Relaxed surfaces of Rb2BAlO4 (F-43m)

Miller indices refer to the conventional cell with roughly a = 7.5 Å. A slab's termination, or an adsorbate's site, needn't be the most stable one. Unless it was free, the lattice is the bulk crystal's, which may come from another functional.

A (110) slab (4 Al, 4 B, 16 O and 8 Rb atoms), relaxed in r2SCAN:
32
Lattice="5.2802 0 0 0 7.4673 0 0 0 26.669" pbc="T T F"
Rb 2.64 6.258 7.337
O 0 6.738 8.073
Rb 0 1.668 9.372
O 1.438 4.629 9.486
O 3.842 4.629 9.486
Al 0 5.744 9.454
B 2.64 4.021 9.778
O 2.64 2.802 10.42
O 0 6.531 11.025
O 1.205 0.938 12.042
O 4.076 0.938 12.042
Al 2.64 1.896 11.961
Rb 0 3.803 12.013
Rb 2.64 5.918 11.966
B 0 0.074 12.127
O 2.64 3.102 13.223
O 0 6.836 13.446
B 2.64 3.808 14.542
O 1.436 4.672 14.627
O 3.845 4.672 14.627
Rb 2.64 0.069 14.656
Rb 0 2.185 14.703
Al 0 5.63 14.708
O 2.64 2.797 15.644
O 0 6.536 16.249
B 0 0.288 16.891
O 1.202 0.896 17.183
O 4.079 0.896 17.183
Al 2.64 2.01 17.215
Rb 2.64 5.402 17.297
O 2.64 3.004 18.596
Rb 0 2.524 19.332
